Relaxed crystal structures

PbMgBr4 (C2/m), relaxed in r2SCAN+rVV10:
{"group": "C2/m", "cell": {"a": 14.303, "b": 4.049, "c": 7.343, "beta": 118.86}, "sites": [["Pb", "2a", 0, 0, 0], ["Mg", "2d", 0, 0.5, 0.5], ["Br", "4i", 0.1214, 0, 0.7573], ["Br", "4i", 0.3726, 0, 0.6703]]}

BaPbBr4 (Pmc21), relaxed in r2SCAN+rVV10:
{"group": "Pmc2_1", "cell": {"a": 4.806, "b": 9.694, "c": 8.228}, "sites": [["Pb", "2a", 0, 0.8528, 0.245], ["Ba", "2b", 0.5, 0.6343, 0.7696], ["Br", "2a", 0, 0.1632, 0.1642], ["Br", "2b", 0.5, 0.3136, 0.8794], ["Br", "2a", 0, 0.5754, 0.056], ["Br", "2b", 0.5, 0.9022, 1.0135]]}

BaPbBr4 (I41/amd), relaxed in r2SCAN+rVV10:
{"group": "I4_1/amd", "origin": 2, "cell": {"a": 7.499, "c": 14.926}, "sites": [["Pb", "4a", 0, 0.75, 0.125], ["Ba", "4b", 0, 0.25, 0.375], ["Br", "16f", 0.2387, 0, 0]]}

SrPbBr4 (I41/amd), relaxed in r2SCAN+rVV10:
{"group": "I4_1/amd", "origin": 2, "cell": {"a": 7.332, "c": 14.66}, "sites": [["Pb", "4a", 0, 0.75, 0.125], ["Sr", "4b", 0, 0.25, 0.375], ["Br", "16f", 0.2491, 0, 0]]}

BaPbBr4 (P321), relaxed in r2SCAN+rVV10:
{"group": "P321", "cell": {"a": 8.286, "c": 9.449}, "sites": [["Pb", "1a", 0, 0, 0], ["Ba", "1b", 0, 0, 0.5], ["Pb", "2d", "1/3", "2/3", 0.236], ["Ba", "2d", "1/3", "2/3", 0.747], ["Br", "6g", 0.2486, -0.0154, 0.2404], ["Br", "3e", 0.5943, 0, 0], ["Br", "3f", 0.5872, 0, 0.5]]}

BaPbBr4 (P2/c), relaxed in r2SCAN+rVV10:
{"group": "P2/c", "cell": {"a": 7.471, "b": 7.639, "c": 7.731, "beta": 99.29}, "sites": [["Ba", "2e", 0, 0.7634, 0.25], ["Pb", "2f", 0.5, 0.3089, 0.25], ["Br", "4g", 0.7441, 0.0428, 0.4252], ["Br", "4g", 0.2413, 0.4473, 0.4839]]}

BaPbBr4 (C2/c), relaxed in r2SCAN+rVV10:
{"group": "I2/a", "cell": {"a": 7.452, "b": 15.338, "c": 7.8, "beta": 100.67}, "sites": [["Pb", "4e", 0.25, 0.085, 0], ["Ba", "4e", 0.25, 0.6324, 0], ["Br", "8f", 0.0209, 0.0327, 0.2682], ["Br", "8f", 0.5014, 0.2192, 0.1565]]}

BaPbBr4 (P-1), relaxed in r2SCAN+rVV10:
{"group": "P-1", "cell": {"a": 7.044, "b": 7.987, "c": 7.437, "alpha": 90.62, "beta": 96.42, "gamma": 90.18}, "sites": [["Pb", "2i", 0.2842, 0.0514, 0.1972], ["Ba", "2i", 0.2864, 0.4495, 0.7058], ["Br", "2i", 0.1327, 0.3974, 0.2689], ["Br", "2i", 0.1033, 0.0942, 0.795], ["Br", "2i", 0.413, 0.7814, 0.4947], ["Br", "2i", 0.4211, 0.7418, 0.9958]]}

SrPbBr4 (P21), relaxed in r2SCAN+rVV10:
{"group": "P2_1", "cell": {"a": 7.111, "b": 7.673, "c": 7.31, "beta": 97.49}, "sites": [["Pb", "2a", 0.2765, 0.053, 0.9368], ["Sr", "2a", 0.7103, 0.9517, 0.5523], ["Br", "2a", 0.1022, 0.3938, 0.0342], ["Br", "2a", 0.8988, 0.6091, 0.4604], ["Br", "2a", 0.428, 0.7706, 0.2446], ["Br", "2a", 0.5744, 0.2319, 0.2552]]}

SrPbBr4 (P-1), relaxed in r2SCAN+rVV10:
{"group": "P-1", "cell": {"a": 7.083, "b": 7.684, "c": 7.313, "alpha": 90.27, "beta": 97.46, "gamma": 89.73}, "sites": [["Pb", "2i", 0.2802, 0.0536, 0.192], ["Sr", "2i", 0.2875, 0.4502, 0.6972], ["Br", "2i", 0.1044, 0.3929, 0.2832], ["Br", "2i", 0.1027, 0.1055, 0.7898], ["Br", "2i", 0.424, 0.7684, 0.4943], ["Br", "2i", 0.4276, 0.7292, 0.9947]]}
